Relaxed surfaces of Ba3Sb2O8 (R-3m)

Miller indices refer to the conventional cell with roughly a = 6.2 Å, c = 21.7 Å. A slab's termination, or an adsorbate's site, needn't be the most stable one. Unless it was free, the lattice is the bulk crystal's, which may come from another functional.

A (01-15) slab (9 Ba, 24 O and 6 Sb atoms), relaxed in r2SCAN with the first 13 atoms held:
39
Lattice="6.0697 0 0 3.0348 11.3094 0 0 0 25.1535" pbc="T T F"
O 3.035 0.251 11.224
O 4.533 8.353 11.434
O 7.606 8.353 11.434
O 3.035 3.204 12.037
Sb 6.07 8.061 12.479
Ba 6.07 3.612 12.57
Ba 3.035 5.884 12.583
Ba 3.035 10.403 12.577
Sb 3.035 1.435 12.674
O 6.07 6.292 13.117
O 1.498 1.143 13.719
O 4.571 1.143 13.719
O 6.07 9.245 13.929
O 6.07 4.036 8.242
O 1.645 1.061 8.369
O 4.425 1.061 8.369
O 6.07 7.347 8.614
Sb 6.07 0.822 9.213
Ba 3.035 3.119 9.216
Ba 6.07 10.21 9.158
Sb 6.07 5.571 9.292
Ba 3.035 7.647 9.444
O 3.035 10.236 9.525
O 1.579 5.408 10.343
O 4.49 5.408 10.343
O 6.07 1.654 10.906
O 3.035 7.842 14.248
O 1.456 4.089 14.811
O 4.614 4.089 14.811
O 3.035 10.57 15.628
Ba 6.07 1.849 15.71
Sb 3.035 3.925 15.861
Ba 6.07 6.377 15.937
Sb 3.035 8.674 15.94
Ba 6.07 10.596 15.996
O 3.035 2.15 16.54
O 4.68 8.436 16.784
O 7.459 8.436 16.784
O 3.035 5.46 16.911

A (01-15) slab (9 Ba, 24 O and 6 Sb atoms), relaxed in r2SCAN with the first 25 atoms held:
39
Lattice="6.0697 0 0 3.0348 11.3094 0 0 0 25.1535" pbc="T T F"
O 6.07 4.036 6.992
O 1.645 1.061 7.119
O 4.425 1.061 7.119
O 6.07 7.347 7.364
Ba 6.07 10.21 7.908
Sb 6.07 0.822 7.963
Ba 3.035 3.119 7.966
Sb 6.07 5.571 8.042
Ba 3.035 7.647 8.194
O 3.035 10.236 8.275
O 1.579 5.408 9.093
O 4.49 5.408 9.093
O 6.07 1.654 9.656
O 3.035 0.251 9.974
O 4.533 8.353 10.184
O 7.606 8.353 10.184
O 3.035 3.204 10.787
Sb 6.07 8.061 11.229
Ba 6.07 3.612 11.32
Ba 3.035 5.884 11.333
Ba 3.035 10.403 11.327
Sb 3.035 1.435 11.424
O 6.07 6.292 11.867
O 1.498 1.143 12.469
O 4.571 1.143 12.469
O 6.07 9.375 12.562
O 3.035 7.853 12.976
O 1.452 4.083 13.573
O 4.618 4.083 13.573
O 3.035 10.562 14.384
Ba 6.07 1.838 14.457
Sb 3.035 3.915 14.615
Ba 6.07 6.328 14.721
Sb 3.035 8.664 14.677
Ba 6.07 10.593 14.709
O 3.035 2.143 15.297
O 4.689 8.416 15.502
O 7.451 8.416 15.502
O 3.035 5.455 15.661

A (01-15) slab with OH added as an adsorbate (9 Ba, 1 H, 25 O and 6 Sb atoms, net moment 1 μB), relaxed in r2SCAN with the first 25 atoms held:
41
Lattice="6.0697 0 0 3.0348 11.3094 0 0 0 25.1535" pbc="T T F"
O 6.07 4.036 6.992
O 1.645 1.061 7.119
O 4.425 1.061 7.119
O 6.07 7.347 7.364
Ba 6.07 10.21 7.908
Sb 6.07 0.822 7.963
Ba 3.035 3.119 7.966
Sb 6.07 5.571 8.042
Ba 3.035 7.647 8.194
O 3.035 10.236 8.275
O 1.579 5.408 9.093
O 4.49 5.408 9.093
O 6.07 1.654 9.656
O 3.035 0.251 9.974
O 4.533 8.353 10.184
O 7.606 8.353 10.184
O 3.035 3.204 10.787
Sb 6.07 8.061 11.229
Ba 6.07 3.612 11.32
Ba 3.035 5.884 11.333
Ba 3.035 10.403 11.327
Sb 3.035 1.435 11.424
O 6.07 6.292 11.867
O 1.498 1.143 12.469
O 4.571 1.143 12.469
O 6.051 9.328 12.601
O 2.858 7.613 13.174
O 1.646 4.189 13.324
O 4.707 4.115 13.974
O 3.161 10.495 14.235
Ba 6.089 1.783 14.506
Sb 2.956 3.986 14.674
Ba 6.334 6.411 14.692
Sb 3.085 8.655 14.732
Ba 6.094 10.581 14.786
O 2.636 2.166 15.252
O 4.745 8.351 15.519
O 7.542 8.543 15.661
O 2.476 5.291 15.893
O 4.263 1.292 16.434
H 3.776 1.673 17.173

A (01-15) slab with OH added as an adsorbate (9 Ba, 1 H, 25 O and 6 Sb atoms, net moment 1 μB), relaxed in r2SCAN with the first 25 atoms held:
41
Lattice="6.0697 0 0 3.0348 11.3094 0 0 0 25.1535" pbc="T T F"
O 6.07 4.036 6.992
O 1.645 1.061 7.119
O 4.425 1.061 7.119
O 6.07 7.347 7.364
Ba 6.07 10.21 7.908
Sb 6.07 0.822 7.963
Ba 3.035 3.119 7.966
Sb 6.07 5.571 8.042
Ba 3.035 7.647 8.194
O 3.035 10.236 8.275
O 1.579 5.408 9.093
O 4.49 5.408 9.093
O 6.07 1.654 9.656
O 3.035 0.251 9.974
O 4.533 8.353 10.184
O 7.606 8.353 10.184
O 3.035 3.204 10.787
Sb 6.07 8.061 11.229
Ba 6.07 3.612 11.32
Ba 3.035 5.884 11.333
Ba 3.035 10.403 11.327
Sb 3.035 1.435 11.424
O 6.07 6.292 11.867
O 1.498 1.143 12.469
O 4.571 1.143 12.469
O 6.082 9.323 12.614
O 3.121 7.785 13.046
O 4.423 4.232 13.299
O 1.321 4.143 13.846
O 2.897 10.483 14.27
Ba 5.977 1.884 14.524
Sb 3.06 4.014 14.606
Ba 5.822 6.384 14.656
Sb 2.943 8.576 14.736
Ba 5.998 10.669 14.753
O 3.301 2.263 15.271
O 7.344 8.387 15.523
O 3.383 5.541 15.635
O 4.56 8.524 15.652
O 0.64 0.03 16.219
H 3.623 10.517 16.725

A (01-15) slab with OH added as an adsorbate (9 Ba, 1 H, 25 O and 6 Sb atoms, net moment 1 μB), relaxed in r2SCAN with the first 25 atoms held:
41
Lattice="6.0697 0 0 3.0348 11.3094 0 0 0 25.1535" pbc="T T F"
O 6.07 4.036 6.992
O 1.645 1.061 7.119
O 4.425 1.061 7.119
O 6.07 7.347 7.364
Ba 6.07 10.21 7.908
Sb 6.07 0.822 7.963
Ba 3.035 3.119 7.966
Sb 6.07 5.571 8.042
Ba 3.035 7.647 8.194
O 3.035 10.236 8.275
O 1.579 5.408 9.093
O 4.49 5.408 9.093
O 6.07 1.654 9.656
O 3.035 0.251 9.974
O 4.533 8.353 10.184
O 7.606 8.353 10.184
O 3.035 3.204 10.787
Sb 6.07 8.061 11.229
Ba 6.07 3.612 11.32
Ba 3.035 5.884 11.333
Ba 3.035 10.403 11.327
Sb 3.035 1.435 11.424
O 6.07 6.292 11.867
O 1.498 1.143 12.469
O 4.571 1.143 12.469
O 6.043 9.369 12.566
O 2.986 7.867 12.989
O 4.461 4.217 13.392
O 1.543 4.067 13.613
O 3.063 10.575 14.427
Ba 6.131 1.85 14.522
Sb 3.167 3.766 14.693
Ba 6.032 6.294 14.676
Sb 2.987 8.681 14.688
Ba 6.016 10.563 14.72
O 2.849 1.978 15.213
O 7.407 8.423 15.518
O 2.225 5.196 15.572
O 4.598 8.321 15.554
O 4.757 3.994 16.003
H 4.45 3.955 16.915

A (01-15) slab (9 Ba, 24 O and 6 Sb atoms), relaxed in r2SCAN with the first 25 atoms held:
39
Lattice="6.0697 0 0 3.0348 11.3094 0 0 0 25.1535" pbc="T T F"
O 6.07 4.036 6.992
O 1.645 1.061 7.119
O 4.425 1.061 7.119
O 6.07 7.347 7.364
Ba 6.07 10.21 7.908
Sb 6.07 0.822 7.963
Ba 3.035 3.119 7.966
Sb 6.07 5.571 8.042
Ba 3.035 7.647 8.194
O 3.035 10.236 8.275
O 1.579 5.408 9.093
O 4.49 5.408 9.093
O 6.07 1.654 9.656
O 3.035 0.251 9.974
O 4.533 8.353 10.184
O 7.606 8.353 10.184
O 3.035 3.204 10.787
Sb 6.07 8.061 11.229
Ba 6.07 3.612 11.32
Ba 3.035 5.884 11.333
Ba 3.035 10.403 11.327
Sb 3.035 1.435 11.424
O 6.07 6.292 11.867
O 1.498 1.143 12.469
O 4.571 1.143 12.469
O 6.014 9.378 12.556
O 2.829 7.762 13.072
O 1.629 4.112 13.333
O 4.71 4.114 13.923
O 3.141 10.557 14.332
Ba 6.139 1.83 14.475
Sb 2.972 3.875 14.664
Ba 6.345 6.345 14.712
Sb 3.071 8.68 14.705
Ba 6.078 10.593 14.714
O 2.838 2.073 15.25
O 4.744 8.341 15.445
O 7.529 8.538 15.631
O 2.486 5.235 15.834

A (01-15) slab (9 Ba, 24 O and 6 Sb atoms), relaxed in HSE06+D4 with the first 25 atoms held:
39
Lattice="6.0697 0 0 3.0348 11.3094 0 0 0 25.1535" pbc="T T F"
O 6.07 4.036 6.992
O 1.645 1.061 7.119
O 4.425 1.061 7.119
O 6.07 7.347 7.364
Ba 6.07 10.21 7.908
Sb 6.07 0.822 7.963
Ba 3.035 3.119 7.966
Sb 6.07 5.571 8.042
Ba 3.035 7.647 8.194
O 3.035 10.236 8.275
O 1.579 5.408 9.093
O 4.49 5.408 9.093
O 6.07 1.654 9.656
O 3.035 0.251 9.974
O 4.533 8.353 10.184
O 7.606 8.353 10.184
O 3.035 3.204 10.787
Sb 6.07 8.061 11.229
Ba 6.07 3.612 11.32
Ba 3.035 5.884 11.333
Ba 3.035 10.403 11.327
Sb 3.035 1.435 11.424
O 6.07 6.292 11.867
O 1.498 1.143 12.469
O 4.571 1.143 12.469
O 6.026 9.369 12.551
O 2.868 7.777 13.014
O 1.654 4.121 13.29
O 4.702 4.076 13.968
O 3.158 10.532 14.316
Ba 6.139 1.795 14.452
Sb 2.95 3.848 14.646
Ba 6.327 6.305 14.706
Sb 3.071 8.66 14.652
Ba 6.06 10.544 14.7
O 2.769 2.061 15.224
O 4.722 8.297 15.408
O 7.528 8.502 15.554
O 2.436 5.191 15.809

A (01-15) slab with OH added as an adsorbate (9 Ba, 1 H, 25 O and 6 Sb atoms, net moment 1 μB), relaxed in HSE06+D4 with the first 25 atoms held:
41
Lattice="6.0697 0 0 3.0348 11.3094 0 0 0 25.1535" pbc="T T F"
O 6.07 4.036 6.992
O 1.645 1.061 7.119
O 4.425 1.061 7.119
O 6.07 7.347 7.364
Ba 6.07 10.21 7.908
Sb 6.07 0.822 7.963
Ba 3.035 3.119 7.966
Sb 6.07 5.571 8.042
Ba 3.035 7.647 8.194
O 3.035 10.236 8.275
O 1.579 5.408 9.093
O 4.49 5.408 9.093
O 6.07 1.654 9.656
O 3.035 0.251 9.974
O 4.533 8.353 10.184
O 7.606 8.353 10.184
O 3.035 3.204 10.787
Sb 6.07 8.061 11.229
Ba 6.07 3.612 11.32
Ba 3.035 5.884 11.333
Ba 3.035 10.403 11.327
Sb 3.035 1.435 11.424
O 6.07 6.292 11.867
O 1.498 1.143 12.469
O 4.571 1.143 12.469
O 6.043 9.358 12.561
O 2.983 7.873 12.944
O 4.426 4.215 13.361
O 1.519 4.06 13.615
O 3.078 10.543 14.413
Ba 6.147 1.812 14.492
Sb 2.988 8.656 14.641
Sb 3.151 3.724 14.651
Ba 6.034 6.249 14.653
Ba 6.012 10.51 14.711
O 2.826 1.946 15.167
O 4.584 8.263 15.498
O 7.414 8.384 15.457
O 2.209 5.138 15.551
O 4.732 3.936 15.955
H 4.44 3.888 16.868

A (01-15) slab with H added as an adsorbate (9 Ba, 1 H, 24 O and 6 Sb atoms, net moment 1 μB), relaxed in r2SCAN with the first 25 atoms held:
40
Lattice="6.0697 0 0 3.0348 11.3094 0 0 0 25.1535" pbc="T T F"
O 6.07 4.036 6.992
O 1.645 1.061 7.119
O 4.425 1.061 7.119
O 6.07 7.347 7.364
Ba 6.07 10.21 7.908
Sb 6.07 0.822 7.963
Ba 3.035 3.119 7.966
Sb 6.07 5.571 8.042
Ba 3.035 7.647 8.194
O 3.035 10.236 8.275
O 1.579 5.408 9.093
O 4.49 5.408 9.093
O 6.07 1.654 9.656
O 3.035 0.251 9.974
O 4.533 8.353 10.184
O 7.606 8.353 10.184
O 3.035 3.204 10.787
Sb 6.07 8.061 11.229
Ba 6.07 3.612 11.32
Ba 3.035 5.884 11.333
Ba 3.035 10.403 11.327
Sb 3.035 1.435 11.424
O 6.07 6.292 11.867
O 1.498 1.143 12.469
O 4.571 1.143 12.469
O 6.02 9.31 12.612
O 2.922 7.912 12.931
O 1.495 4.092 13.688
O 4.556 4.161 13.689
O 3.089 10.555 14.366
Ba 6.049 1.832 14.455
Ba 6.118 6.423 14.55
Sb 3.006 8.658 14.665
Ba 6.014 10.6 14.734
Sb 3.029 3.88 14.82
O 3.072 1.952 15.19
O 2.855 6.025 15.305
O 4.643 8.374 15.523
O 7.438 8.505 15.556
H 3.009 6.178 16.246

A (01-15) slab with H added as an adsorbate (9 Ba, 1 H, 24 O and 6 Sb atoms, net moment 1 μB), relaxed in HSE06+D4 with the first 25 atoms held:
40
Lattice="6.0697 0 0 3.0348 11.3094 0 0 0 25.1535" pbc="T T F"
O 6.07 4.036 6.992
O 1.645 1.061 7.119
O 4.425 1.061 7.119
O 6.07 7.347 7.364
Ba 6.07 10.21 7.908
Sb 6.07 0.822 7.963
Ba 3.035 3.119 7.966
Sb 6.07 5.571 8.042
Ba 3.035 7.647 8.194
O 3.035 10.236 8.275
O 1.579 5.408 9.093
O 4.49 5.408 9.093
O 6.07 1.654 9.656
O 3.035 0.251 9.974
O 4.533 8.353 10.184
O 7.606 8.353 10.184
O 3.035 3.204 10.787
Sb 6.07 8.061 11.229
Ba 6.07 3.612 11.32
Ba 3.035 5.884 11.333
Ba 3.035 10.403 11.327
Sb 3.035 1.435 11.424
O 6.07 6.292 11.867
O 1.498 1.143 12.469
O 4.571 1.143 12.469
O 6.126 9.31 12.596
O 3.171 7.896 12.903
O 4.547 4.089 13.616
O 1.492 4.108 13.742
O 2.943 10.528 14.333
Ba 6.054 1.81 14.427
Ba 5.989 6.387 14.531
Sb 3.066 8.644 14.62
Ba 6.148 10.567 14.713
Sb 3.064 3.841 14.794
O 3.149 1.924 15.171
O 3.288 5.947 15.299
O 7.516 8.305 15.467
O 4.697 8.498 15.502
H 3.072 6.125 16.219
